Relaxed structures from a DFT study of Ag at the coincidence interface of Cu(111) with O-terminated α-quartz SiO2(0001)

They can include metastable forms and reference structures, such as a clean host or a free molecule. Learned potentials proposed many of the starting structures, and made any amorphous part.

A periodic cell (AgCu86O36Si15), relaxed in r2SCAN with the first 21 atoms held:
138
Lattice="7.585 4.3792 0 -7.585 4.3792 0 0.9284 1.6236 25.1475" pbc="T T T"
Si -5.202 5.273 21.644
Si -0.145 5.273 21.644
Si 4.911 5.273 21.644
O -0.626 3.957 22.442
O 4.431 3.957 22.442
O 1.903 8.336 22.442
O -5.014 6.44 22.781
O 0.042 6.44 22.781
O 5.099 6.44 22.781
Cu -2.304 3.803 23.806
Cu 2.752 3.803 23.806
Cu 0.224 8.182 23.806
Cu 0.218 3.717 24.172
Cu -6.228 5.935 24.248
Cu -3.625 5.899 24.156
Cu -1.172 5.935 24.248
Cu 1.432 5.899 24.156
Cu 3.885 5.936 24.248
Cu 6.489 5.899 24.156
Cu -2.31 8.096 24.172
Cu 2.747 8.097 24.172
Cu -2.063 1.417 1.002
Cu 0.496 1.433 1.02
Cu -3.331 3.577 0.988
Cu 1.726 3.578 0.989
Cu -4.591 5.796 1.003
Cu -2.032 5.811 1.02
Cu 0.466 5.796 1.003
Cu 3.024 5.812 1.02
Cu -0.803 7.956 0.988
Cu -5.841 3.589 1.072
Cu -0.784 3.589 1.072
Cu 4.273 3.588 1.072
Cu -2.077 2.885 3.082
Cu 0.47 2.886 3.104
Cu 2.98 2.885 3.085
Cu -5.858 5.079 3.084
Cu -3.332 5.072 3.069
Cu -0.799 5.078 3.085
Cu 1.725 5.072 3.071
Cu 4.255 5.078 3.083
Cu 6.781 5.073 3.068
Cu -2.058 7.263 3.103
Cu 0.451 7.264 3.085
Cu 2.997 7.265 3.102
Cu -0.822 2.168 5.137
Cu -2.082 4.358 5.138
Cu 2.973 4.359 5.142
Cu 5.505 4.36 5.149
Cu -3.349 6.544 5.14
Cu 1.705 6.548 5.14
Cu 0.442 8.741 5.139
Cu 1.715 2.169 5.16
Cu -4.611 4.363 5.15
Cu 0.45 4.362 5.157
Cu -0.812 6.546 5.159
Cu 4.242 6.547 5.152
Cu 0.426 1.456 7.197
Cu -3.36 3.647 7.211
Cu -0.835 3.641 7.2
Cu 1.705 3.648 7.233
Cu 4.221 3.637 7.196
Cu -4.625 5.836 7.233
Cu -2.097 5.825 7.194
Cu 0.436 5.833 7.24
Cu 2.955 5.832 7.192
Cu 5.489 5.833 7.217
Cu -0.827 8.02 7.22
Cu 1.684 8.026 7.194
Cu 0.413 2.927 9.245
Cu 4.184 5.101 9.237
Cu -2.123 7.28 9.232
Cu 2.917 7.308 9.221
Cu -2.114 2.934 9.282
Cu 2.974 2.932 9.326
Cu -5.94 5.113 9.257
Cu -3.367 5.134 9.3
Cu -0.87 5.095 9.263
Cu 1.705 5.136 9.321
Cu 6.745 5.113 9.286
Cu 0.438 7.307 9.322
Cu 1.688 2.174 11.243
Cu 5.388 4.348 11.193
Cu -4.696 4.399 11.207
Cu 0.394 4.437 11.243
Cu 4.106 6.543 11.189
Cu -0.878 6.554 11.227
Cu -2.184 4.43 11.387
Cu 2.903 4.371 11.42
Cu 0.404 8.722 11.412
Cu -3.401 6.585 11.503
Cu 1.652 6.587 11.504
Ag -0.909 2.205 11.569
Cu -1.513 7.722 13.322
Cu 3.529 7.69 13.304
Cu 1.046 3.322 13.377
O -2.478 4.203 13.36
O 2.63 4.213 13.394
O 0.026 8.684 13.374
O -3.02 6.733 13.558
O 2 6.744 13.57
O -0.484 2.476 13.849
Si -2.589 5.427 14.415
Si 2.463 5.447 14.429
Si 7.516 5.454 14.518
O -1.152 5.726 15.114
O 3.892 5.759 15.142
O -6.201 5.643 15.205
O -3.669 5.036 15.564
O 1.363 5.044 15.554
O 6.399 4.981 15.6
Si -5.086 5.274 16.308
Si -0.07 5.325 16.253
Si 4.969 5.322 16.277
O -0.547 3.978 16.994
O 4.461 3.975 16.994
O 2.058 8.291 17.044
O -4.974 6.497 17.349
O 5.123 6.544 17.313
O 0.067 6.552 17.288
Si 3.515 3.239 18.078
Si -1.53 3.255 18.059
Si 1.003 7.614 18.07
O 2.537 4.33 18.747
O -2.499 4.36 18.724
O 0.045 8.743 18.71
O -0.616 2.514 19.16
O -3.128 6.904 19.175
O 1.868 6.86 19.199
Si 7.45 5.51 19.845
Si -2.66 5.513 19.853
Si 2.383 5.487 19.871
O -1.224 5.76 20.542
O 3.82 5.756 20.548
O -6.293 5.761 20.55
O -3.77 5.031 20.919
O 6.338 5.026 20.909
O 1.294 4.999 20.951

A periodic cell (AgCu86O36Si15), relaxed in r2SCAN with the first 21 atoms held:
138
Lattice="7.585 4.3792 0 -7.585 4.3792 0 0.9284 1.6236 25.1475" pbc="T T T"
Si -5.202 5.273 21.644
Si -0.145 5.273 21.644
Si 4.911 5.273 21.644
O -0.626 3.957 22.442
O 4.431 3.957 22.442
O 1.903 8.336 22.442
O -5.014 6.44 22.781
O 0.042 6.44 22.781
O 5.099 6.44 22.781
Cu -2.304 3.803 23.806
Cu 2.752 3.803 23.806
Cu 0.224 8.182 23.806
Cu 0.218 3.717 24.172
Cu -6.228 5.935 24.248
Cu -3.625 5.899 24.156
Cu -1.172 5.935 24.248
Cu 1.432 5.899 24.156
Cu 3.885 5.936 24.248
Cu 6.489 5.899 24.156
Cu -2.31 8.096 24.172
Cu 2.747 8.097 24.172
Cu -2.037 1.396 1.007
Cu 0.52 1.416 1.016
Cu -3.31 3.557 0.986
Cu 1.747 3.557 0.985
Cu -4.565 5.776 1.006
Cu -2.008 5.795 1.017
Cu 0.492 5.775 1.006
Cu 3.048 5.795 1.017
Cu -0.782 7.936 0.986
Cu -5.819 3.57 1.069
Cu -0.763 3.57 1.07
Cu 4.294 3.57 1.07
Cu -2.031 2.847 3.082
Cu 0.514 2.848 3.099
Cu 3.026 2.847 3.081
Cu -5.811 5.042 3.08
Cu -3.284 5.035 3.067
Cu -0.755 5.042 3.081
Cu 1.772 5.034 3.068
Cu 4.302 5.042 3.082
Cu 6.829 5.035 3.067
Cu -2.013 7.228 3.1
Cu 0.498 7.226 3.081
Cu 3.043 7.227 3.099
Cu -0.753 2.112 5.139
Cu -4.539 4.307 5.145
Cu -2.014 4.305 5.135
Cu 0.517 4.306 5.147
Cu 3.043 4.303 5.135
Cu 5.575 4.309 5.147
Cu -3.279 6.492 5.137
Cu 1.776 6.49 5.137
Cu 0.515 8.683 5.134
Cu 1.783 2.113 5.151
Cu -0.743 6.493 5.153
Cu 4.311 6.492 5.154
Cu 0.52 1.376 7.189
Cu -3.265 3.575 7.214
Cu -0.748 3.57 7.195
Cu 1.792 3.571 7.213
Cu 4.315 3.571 7.193
Cu -4.53 5.762 7.218
Cu -2.002 5.758 7.191
Cu 0.525 5.756 7.225
Cu 3.049 5.753 7.191
Cu 5.578 5.764 7.228
Cu 1.782 7.948 7.19
Cu -0.735 7.953 7.214
Cu 0.515 2.822 9.226
Cu -5.805 5.015 9.242
Cu -2.001 7.211 9.235
Cu 3.043 7.204 9.222
Cu -1.988 2.854 9.308
Cu 3.087 2.853 9.291
Cu -3.231 5.045 9.283
Cu -0.757 5.006 9.261
Cu 1.814 5.022 9.299
Cu 4.293 5.012 9.26
Cu 6.854 5.039 9.289
Cu 0.541 7.208 9.29
Cu 1.818 2.111 11.194
Cu -4.489 4.297 11.185
Cu 0.499 4.287 11.214
Cu 5.522 4.292 11.226
Cu -0.768 6.41 11.233
Cu 4.313 6.442 11.215
Cu -0.769 2.132 11.386
Cu 1.821 6.422 11.37
Cu -3.264 6.481 11.381
Cu -2.023 4.266 11.495
Cu 3.034 4.262 11.499
Ag 0.538 8.644 11.59
O -0.401 2.195 13.345
Cu 1.144 3.15 13.312
O 2.065 6.674 13.349
Cu 3.655 7.553 13.302
O -3.025 6.653 13.357
Cu -1.442 7.555 13.368
O -2.397 4.12 13.555
O 2.642 4.147 13.554
O 0.07 8.404 13.879
Si -2.844 5.43 14.402
Si 2.2 5.454 14.406
Si 7.276 5.451 14.514
O 0.79 5.142 15.142
O -4.244 5.128 15.162
O 5.845 5.335 15.244
O -1.719 5.848 15.493
O 3.298 5.858 15.528
O 0.848 1.542 15.555
Si -0.369 5.36 16.244
Si -5.394 5.37 16.271
Si 4.65 5.431 16.306
O -0.646 3.94 16.958
O 4.452 3.986 16.991
O 1.906 8.332 16.977
O -4.95 6.481 17.341
O 0.038 6.489 17.312
O 4.988 6.556 17.401
Si -1.582 3.233 18.076
Si 3.518 3.23 18.075
Si 0.96 7.586 18.056
O 2.53 4.317 18.742
O 0.002 8.688 18.742
O -2.498 4.367 18.758
O -0.623 2.479 19.13
O 1.901 6.858 19.142
O -3.126 6.91 19.178
Si 7.444 5.488 19.845
Si -2.66 5.527 19.87
Si 2.387 5.489 19.852
O -6.29 5.746 20.535
O 3.821 5.75 20.541
O -1.225 5.779 20.554
O -3.763 5.041 20.936
O 1.288 5.02 20.931
O 6.345 5.03 20.929

A periodic cell (AgCu86O36Si15), relaxed in r2SCAN with the first 21 atoms held:
138
Lattice="7.585 4.3792 0 -7.585 4.3792 0 0.9284 1.6236 25.1475" pbc="T T T"
Si -5.202 5.273 21.644
Si -0.145 5.273 21.644
Si 4.911 5.273 21.644
O -0.626 3.957 22.442
O 4.431 3.957 22.442
O 1.903 8.336 22.442
O -5.014 6.44 22.781
O 0.042 6.44 22.781
O 5.099 6.44 22.781
Cu -2.304 3.803 23.806
Cu 2.752 3.803 23.806
Cu 0.224 8.182 23.806
Cu 0.218 3.717 24.172
Cu -6.228 5.935 24.248
Cu -3.625 5.899 24.156
Cu -1.172 5.935 24.248
Cu 1.432 5.899 24.156
Cu 3.885 5.936 24.248
Cu 6.489 5.899 24.156
Cu -2.31 8.096 24.172
Cu 2.747 8.097 24.172
Cu -2.046 1.401 1.007
Cu 0.511 1.419 1.02
Cu -3.318 3.561 0.987
Cu 1.739 3.561 0.987
Cu -4.574 5.78 1.007
Cu -2.017 5.798 1.02
Cu 0.483 5.78 1.008
Cu 3.039 5.798 1.021
Cu -0.789 7.94 0.987
Cu -5.827 3.574 1.073
Cu -0.77 3.574 1.072
Cu 4.286 3.574 1.072
Cu -2.047 2.855 3.085
Cu 0.5 2.857 3.104
Cu 3.01 2.856 3.085
Cu -3.301 5.042 3.072
Cu 1.755 5.043 3.072
Cu 6.813 5.043 3.071
Cu -5.827 5.051 3.087
Cu -0.771 5.05 3.086
Cu 4.286 5.051 3.085
Cu -2.029 7.236 3.103
Cu 0.481 7.235 3.086
Cu 3.028 7.236 3.106
Cu -0.775 2.125 5.14
Cu -2.039 4.314 5.141
Cu 3.018 4.319 5.141
Cu -3.305 6.503 5.14
Cu 1.751 6.504 5.144
Cu 0.492 8.696 5.143
Cu 1.761 2.127 5.16
Cu -4.563 4.32 5.157
Cu 0.494 4.321 5.156
Cu 5.551 4.32 5.152
Cu -0.768 6.505 5.16
Cu 4.288 6.506 5.162
Cu 0.491 1.396 7.196
Cu -3.296 3.59 7.232
Cu -0.776 3.585 7.198
Cu 1.763 3.594 7.228
Cu 4.279 3.585 7.191
Cu -4.562 5.779 7.237
Cu -2.042 5.768 7.192
Cu 0.493 5.779 7.238
Cu 3.016 5.776 7.201
Cu 5.552 5.779 7.23
Cu -0.765 7.971 7.224
Cu 1.75 7.964 7.203
Cu 0.482 2.851 9.236
Cu 4.263 5.019 9.241
Cu -2.052 7.212 9.216
Cu 2.999 7.233 9.246
Cu -2.011 2.871 9.312
Cu 3.04 2.863 9.317
Cu -5.86 5.031 9.253
Cu -0.805 5.031 9.252
Cu -3.291 5.055 9.327
Cu 1.776 5.067 9.32
Cu 6.829 5.067 9.309
Cu 0.507 7.245 9.324
Cu 1.73 2.081 11.218
Cu 5.537 4.24 11.185
Cu -4.641 4.344 11.233
Cu 0.436 4.327 11.206
Cu -0.809 6.464 11.218
Cu -0.72 2.139 11.447
Cu 2.931 4.227 11.444
Ag 4.272 6.428 11.406
Cu 0.451 8.678 11.438
Cu -2.048 4.339 11.456
Cu -3.326 6.497 11.459
Cu 1.663 6.504 11.488
Cu 1.049 3.246 13.302
Cu -1.452 7.625 13.316
O -2.521 4.163 13.439
O 2.619 4.151 13.443
Cu 3.436 7.728 13.432
O 0.096 8.563 13.434
O -0.524 2.34 13.495
O -3.017 6.716 13.495
O 1.951 6.681 13.53
Si -2.666 5.438 14.422
Si 2.381 5.407 14.431
Si 7.442 5.444 14.417
O 1.228 1.426 15.217
O -1.275 5.761 15.196
O 3.755 5.793 15.212
O 1.241 5.013 15.514
O -3.828 5.098 15.504
O 6.279 5.066 15.481
Si -5.225 5.343 16.277
Si -0.152 5.307 16.273
Si 4.892 5.324 16.266
O 4.443 3.935 16.95
O -0.616 3.933 16.971
O 1.918 8.327 16.954
O 0.035 6.5 17.337
O -5.044 6.51 17.368
O 5.079 6.495 17.354
Si -1.567 3.22 18.071
Si 3.499 3.231 18.065
Si 0.971 7.607 18.056
O -2.518 4.337 18.737
O 2.555 4.35 18.735
O 0.016 8.719 18.727
O -3.137 6.884 19.147
O 1.915 6.887 19.146
O -0.622 2.498 19.159
Si -2.665 5.506 19.851
Si 2.393 5.513 19.853
Si 7.446 5.499 19.852
O -6.291 5.754 20.543
O -1.232 5.756 20.542
O 3.824 5.766 20.547
O -3.771 5.034 20.922
O 1.287 5.034 20.92
O 6.341 5.02 20.921

A periodic cell (AgCu86O36Si15), relaxed in r2SCAN with the first 21 atoms held:
138
Lattice="7.585 4.3792 0 -7.585 4.3792 0 0.9284 1.6236 25.1475" pbc="T T T"
Si -5.202 5.273 21.644
Si -0.145 5.273 21.644
Si 4.911 5.273 21.644
O -0.626 3.957 22.442
O 4.431 3.957 22.442
O 1.903 8.336 22.442
O -5.014 6.44 22.781
O 0.042 6.44 22.781
O 5.099 6.44 22.781
Cu -2.304 3.803 23.806
Cu 2.752 3.803 23.806
Cu 0.224 8.182 23.806
Cu 0.218 3.717 24.172
Cu -6.228 5.935 24.248
Cu -3.625 5.899 24.156
Cu -1.172 5.935 24.248
Cu 1.432 5.899 24.156
Cu 3.885 5.936 24.248
Cu 6.489 5.899 24.156
Cu -2.31 8.096 24.172
Cu 2.747 8.097 24.172
Cu -2.055 1.412 1.005
Cu 0.503 1.429 1.019
Cu -3.325 3.573 0.989
Cu 1.732 3.573 0.988
Cu -4.584 5.791 1.004
Cu -2.025 5.808 1.02
Cu 0.473 5.791 1.005
Cu 3.032 5.808 1.02
Cu -0.796 7.952 0.988
Cu -5.834 3.584 1.073
Cu -0.778 3.584 1.073
Cu 4.279 3.584 1.073
Cu -2.064 2.876 3.085
Cu 0.483 2.877 3.103
Cu 2.993 2.877 3.085
Cu -5.843 5.07 3.085
Cu -3.319 5.064 3.071
Cu -0.787 5.07 3.085
Cu 1.739 5.064 3.071
Cu 4.27 5.07 3.086
Cu 6.796 5.063 3.07
Cu -2.045 7.256 3.104
Cu 0.465 7.254 3.086
Cu 3.012 7.256 3.106
Cu -0.802 2.154 5.139
Cu -2.066 4.347 5.14
Cu 2.994 4.347 5.142
Cu -3.33 6.535 5.14
Cu 1.727 6.533 5.143
Cu 0.466 8.724 5.14
Cu 1.736 2.156 5.157
Cu -4.588 4.349 5.156
Cu 0.469 4.349 5.153
Cu 5.527 4.349 5.155
Cu -0.793 6.534 5.16
Cu 4.263 6.535 5.162
Cu 0.453 1.434 7.188
Cu -3.33 3.629 7.231
Cu -0.817 3.625 7.191
Cu 1.73 3.629 7.224
Cu 4.247 3.626 7.198
Cu -4.595 5.818 7.231
Cu -2.074 5.815 7.194
Cu 0.461 5.815 7.235
Cu 2.982 5.813 7.2
Cu 5.517 5.817 7.236
Cu -0.797 8.007 7.227
Cu 1.718 8.002 7.201
Cu 0.419 2.902 9.214
Cu -5.907 5.09 9.239
Cu -0.844 5.076 9.247
Cu -2.09 7.278 9.235
Cu 2.965 7.268 9.243
Cu -2.067 2.909 9.328
Cu 3.002 2.907 9.317
Cu -3.315 5.112 9.309
Cu 1.73 5.104 9.319
Cu 4.211 5.077 9.253
Cu 6.785 5.108 9.31
Cu 0.476 7.288 9.321
Cu 1.625 2.203 11.186
Cu 0.392 4.361 11.214
Cu 5.447 4.372 11.215
Cu -0.846 6.503 11.205
Cu 4.221 6.482 11.234
Cu 2.933 4.335 11.437
Ag -4.682 4.403 11.401
Cu 0.324 8.701 11.434
Cu -0.85 2.163 11.462
Cu -2.062 4.338 11.453
Cu 1.655 6.494 11.484
Cu -3.324 6.61 11.459
Cu 1.008 3.234 13.314
Cu -1.479 7.617 13.299
O 2.588 4.114 13.437
Cu 3.711 7.51 13.436
O 0.107 8.495 13.443
O -0.525 2.269 13.494
O -2.376 4.154 13.462
O -3.037 6.688 13.497
O 2.087 6.669 13.497
Si -2.639 5.424 14.425
Si 2.405 5.38 14.421
Si 7.468 5.385 14.418
O 1.26 1.386 15.194
O 3.796 5.724 15.199
O -1.277 5.812 15.224
O -3.802 5.042 15.491
O 6.322 5.023 15.508
O 1.242 5.054 15.499
Si -5.195 5.316 16.263
Si -0.146 5.329 16.276
Si 4.93 5.296 16.276
O -0.606 3.945 16.959
O 4.478 3.925 16.986
O 1.937 8.318 16.965
O -5.017 6.504 17.334
O 5.098 6.5 17.331
O 0.048 6.5 17.361
Si -1.555 3.225 18.058
Si 3.503 3.22 18.07
Si 0.985 7.609 18.069
O -2.512 4.334 18.731
O 2.549 4.341 18.727
O 0.029 8.723 18.733
O -0.613 2.502 19.147
O -3.156 6.871 19.167
O 1.926 6.887 19.159
Si -2.667 5.493 19.856
Si 2.393 5.502 19.851
Si 7.45 5.506 19.852
O -6.287 5.762 20.544
O -1.234 5.752 20.543
O 3.826 5.754 20.542
O -3.77 5.015 20.927
O 1.285 5.028 20.918
O 6.343 5.03 20.92

A periodic cell (AgCu86O36Si15), relaxed in r2SCAN with the first 21 atoms held:
138
Lattice="7.585 4.3792 0 -7.585 4.3792 0 0.9284 1.6236 25.1475" pbc="T T T"
Si -5.202 5.273 21.644
Si -0.145 5.273 21.644
Si 4.911 5.273 21.644
O -0.626 3.957 22.442
O 4.431 3.957 22.442
O 1.903 8.336 22.442
O -5.014 6.44 22.781
O 0.042 6.44 22.781
O 5.099 6.44 22.781
Cu -2.304 3.803 23.806
Cu 2.752 3.803 23.806
Cu 0.224 8.182 23.806
Cu 0.218 3.717 24.172
Cu -6.228 5.935 24.248
Cu -3.625 5.899 24.156
Cu -1.172 5.935 24.248
Cu 1.432 5.899 24.156
Cu 3.885 5.936 24.248
Cu 6.489 5.899 24.156
Cu -2.31 8.096 24.172
Cu 2.747 8.097 24.172
Cu -2.05 1.409 1.003
Cu 0.509 1.427 1.016
Cu -3.321 3.57 0.988
Cu 1.737 3.57 0.988
Cu -4.577 5.788 1.005
Cu -2.02 5.805 1.018
Cu 0.479 5.787 1.005
Cu 3.036 5.805 1.018
Cu -0.792 7.948 0.986
Cu -5.83 3.581 1.07
Cu -0.773 3.581 1.07
Cu 4.285 3.582 1.07
Cu -2.055 2.871 3.081
Cu 0.494 2.871 3.099
Cu 3.007 2.872 3.082
Cu -5.833 5.065 3.08
Cu -3.307 5.058 3.072
Cu -0.777 5.062 3.084
Cu 1.75 5.057 3.072
Cu 4.28 5.066 3.081
Cu 6.806 5.058 3.065
Cu -2.033 7.25 3.1
Cu 0.475 7.248 3.082
Cu 3.019 7.252 3.102
Cu -0.787 2.148 5.131
Cu 1.759 2.151 5.145
Cu -2.05 4.335 5.143
Cu 3.014 4.341 5.141
Cu 5.541 4.341 5.146
Cu -3.309 6.528 5.141
Cu 1.739 6.525 5.143
Cu 4.271 6.531 5.15
Cu 0.481 8.716 5.132
Cu -4.576 4.343 5.152
Cu 0.485 4.337 5.154
Cu -0.777 6.517 5.152
Cu 0.499 1.437 7.16
Cu -3.317 3.624 7.226
Cu -0.793 3.611 7.202
Cu 1.761 3.623 7.217
Cu 4.273 3.617 7.207
Cu -4.565 5.814 7.224
Cu -2.052 5.796 7.2
Cu 0.482 5.797 7.236
Cu 2.999 5.805 7.199
Cu 5.512 5.821 7.2
Cu -0.781 7.97 7.198
Cu 1.732 7.992 7.202
Cu 0.49 2.942 9.229
Cu -5.807 5.062 9.242
Cu 2.994 7.253 9.244
Cu 3.014 2.89 9.331
Cu -2.06 2.952 9.334
Cu -3.307 5.093 9.327
Cu -0.82 5.078 9.263
Cu 1.752 5.09 9.328
Cu 4.195 5.053 9.274
Cu -2.101 7.226 9.261
Cu 0.526 7.231 9.342
Ag 6.816 5.098 9.361
Cu 1.668 2.097 11.217
Cu -4.646 4.336 11.229
Cu 0.397 4.351 11.232
Cu -0.838 6.505 11.236
Cu 4.227 6.486 11.227
Cu 5.408 4.321 11.308
Cu -2.113 4.329 11.45
Cu 2.923 4.303 11.449
Cu -3.372 6.518 11.48
Cu 1.712 6.518 11.474
Cu 0.449 8.67 11.54
Cu -0.843 2.177 11.561
Cu 1.03 3.229 13.32
Cu 3.57 7.612 13.319
O -2.45 4.144 13.439
O 2.601 4.13 13.44
Cu -1.471 7.606 13.358
O -3.038 6.685 13.507
O 2.021 6.673 13.497
O 0.092 8.516 13.505
O -0.527 2.306 13.555
Si -2.66 5.406 14.425
Si 2.401 5.399 14.421
Si 7.458 5.413 14.471
O 1.256 1.412 15.234
O -1.276 5.767 15.202
O 3.785 5.757 15.195
O -3.81 5.043 15.507
O 1.248 5.047 15.506
O 6.309 5.046 15.552
Si -5.198 5.31 16.287
Si -0.148 5.311 16.273
Si 4.899 5.318 16.286
O -0.607 3.929 16.962
O 4.443 3.937 16.977
O 1.926 8.303 16.965
O -5.012 6.48 17.376
O 0.027 6.494 17.351
O 5.063 6.511 17.355
Si -1.565 3.226 18.065
Si 3.498 3.222 18.081
Si 0.968 7.598 18.066
O 2.536 4.334 18.74
O -2.509 4.351 18.73
O 0.019 8.717 18.733
O -0.625 2.497 19.153
O -3.138 6.894 19.174
O 1.907 6.877 19.159
Si -2.664 5.507 19.857
Si 2.389 5.501 19.857
Si 7.447 5.501 19.852
O -6.29 5.758 20.543
O -1.229 5.758 20.543
O 3.825 5.756 20.541
O -3.769 5.026 20.924
O 1.289 5.024 20.93
O 6.344 5.025 20.925

A periodic cell (AgCu86O36Si15), relaxed in r2SCAN with the first 21 atoms held:
138
Lattice="7.585 4.3792 0 -7.585 4.3792 0 0.9284 1.6236 25.1475" pbc="T T T"
Si -5.202 5.273 21.644
Si -0.145 5.273 21.644
Si 4.911 5.273 21.644
O -0.626 3.957 22.442
O 4.431 3.957 22.442
O 1.903 8.336 22.442
O -5.014 6.44 22.781
O 0.042 6.44 22.781
O 5.099 6.44 22.781
Cu -2.304 3.803 23.806
Cu 2.752 3.803 23.806
Cu 0.224 8.182 23.806
Cu 0.218 3.717 24.172
Cu -6.228 5.935 24.248
Cu -3.625 5.899 24.156
Cu -1.172 5.935 24.248
Cu 1.432 5.899 24.156
Cu 3.885 5.936 24.248
Cu 6.489 5.899 24.156
Cu -2.31 8.096 24.172
Cu 2.747 8.097 24.172
Cu -2.048 1.406 1.004
Cu 0.51 1.425 1.017
Cu -3.319 3.567 0.986
Cu 1.738 3.568 0.987
Cu -4.577 5.786 1.005
Cu -2.018 5.803 1.017
Cu 0.481 5.786 1.005
Cu 3.039 5.804 1.017
Cu -0.791 7.945 0.987
Cu -5.829 3.58 1.072
Cu -0.772 3.579 1.069
Cu 4.285 3.579 1.071
Cu -2.051 2.866 3.079
Cu 0.496 2.868 3.098
Cu 3.006 2.866 3.086
Cu -5.834 5.062 3.083
Cu -3.306 5.054 3.067
Cu -0.773 5.061 3.079
Cu 1.756 5.056 3.067
Cu 4.284 5.06 3.081
Cu 6.808 5.052 3.067
Cu -2.033 7.242 3.102
Cu 0.478 7.245 3.087
Cu 3.024 7.248 3.1
Cu -0.782 2.139 5.131
Cu -4.577 4.34 5.145
Cu -2.046 4.334 5.131
Cu 0.496 4.34 5.139
Cu 3.018 4.335 5.141
Cu 5.544 4.325 5.145
Cu -3.313 6.516 5.143
Cu 1.751 6.523 5.142
Cu 0.48 8.711 5.143
Cu 1.75 2.144 5.159
Cu -0.774 6.516 5.159
Cu 4.282 6.521 5.15
Cu 0.475 1.415 7.201
Cu -3.33 3.624 7.193
Cu -0.761 3.62 7.159
Cu 1.764 3.619 7.218
Cu 4.27 3.599 7.202
Cu -4.58 5.804 7.236
Cu -2.052 5.79 7.201
Cu 0.498 5.804 7.226
Cu 3.015 5.799 7.205
Cu 5.542 5.768 7.198
Cu -0.775 7.978 7.227
Cu 1.736 7.989 7.202
Cu 0.53 2.871 9.229
Cu -0.782 5.116 9.243
Cu -2.068 7.262 9.247
Cu 3.022 2.887 9.334
Cu -5.86 5.049 9.264
Cu 4.212 5.022 9.274
Cu 6.851 5.036 9.33
Cu -3.319 5.137 9.338
Cu 1.752 5.082 9.326
Cu 2.945 7.244 9.259
Cu 0.495 7.265 9.334
Ag -2.026 2.889 9.353
Cu 1.699 2.092 11.235
Cu -4.632 4.33 11.235
Cu 0.395 4.326 11.214
Cu 5.472 4.345 11.229
Cu -0.836 6.489 11.233
Cu 4.176 6.446 11.304
Cu -2.107 4.34 11.527
Cu 2.933 4.294 11.45
Cu -3.35 6.532 11.482
Cu 1.688 6.514 11.478
Cu 0.433 8.683 11.458
Cu -0.807 2.124 11.551
Cu 1.027 3.241 13.319
Cu -1.479 7.625 13.322
O 2.6 4.139 13.439
Cu 3.544 7.634 13.354
O 0.087 8.536 13.449
O -0.527 2.316 13.548
O -2.464 4.144 13.487
O -3.036 6.694 13.509
O 2 6.681 13.509
Si -2.66 5.43 14.446
Si 2.394 5.404 14.424
Si 7.454 5.409 14.446
O 1.247 1.392 15.226
O -1.273 5.788 15.213
O 3.778 5.767 15.198
O 1.245 5.039 15.509
O 6.299 5.029 15.518
O -3.81 5.08 15.533
Si -5.21 5.322 16.295
Si -0.148 5.316 16.277
Si 4.9 5.311 16.274
O -0.611 3.934 16.963
O 4.437 3.932 16.966
O 1.933 8.309 16.975
O 5.08 6.498 17.347
O -5.046 6.501 17.378
O 0.039 6.493 17.358
Si -1.564 3.222 18.064
Si 3.491 3.226 18.076
Si 0.973 7.602 18.073
O -2.514 4.34 18.732
O 2.545 4.346 18.74
O 0.017 8.72 18.732
O -0.622 2.501 19.154
O -3.143 6.884 19.16
O 1.909 6.888 19.171
Si -2.665 5.503 19.853
Si 2.391 5.507 19.861
Si 7.446 5.503 19.853
O -6.29 5.757 20.544
O -1.23 5.755 20.54
O 3.826 5.762 20.545
O -3.77 5.027 20.924
O 1.29 5.025 20.931
O 6.343 5.025 20.923
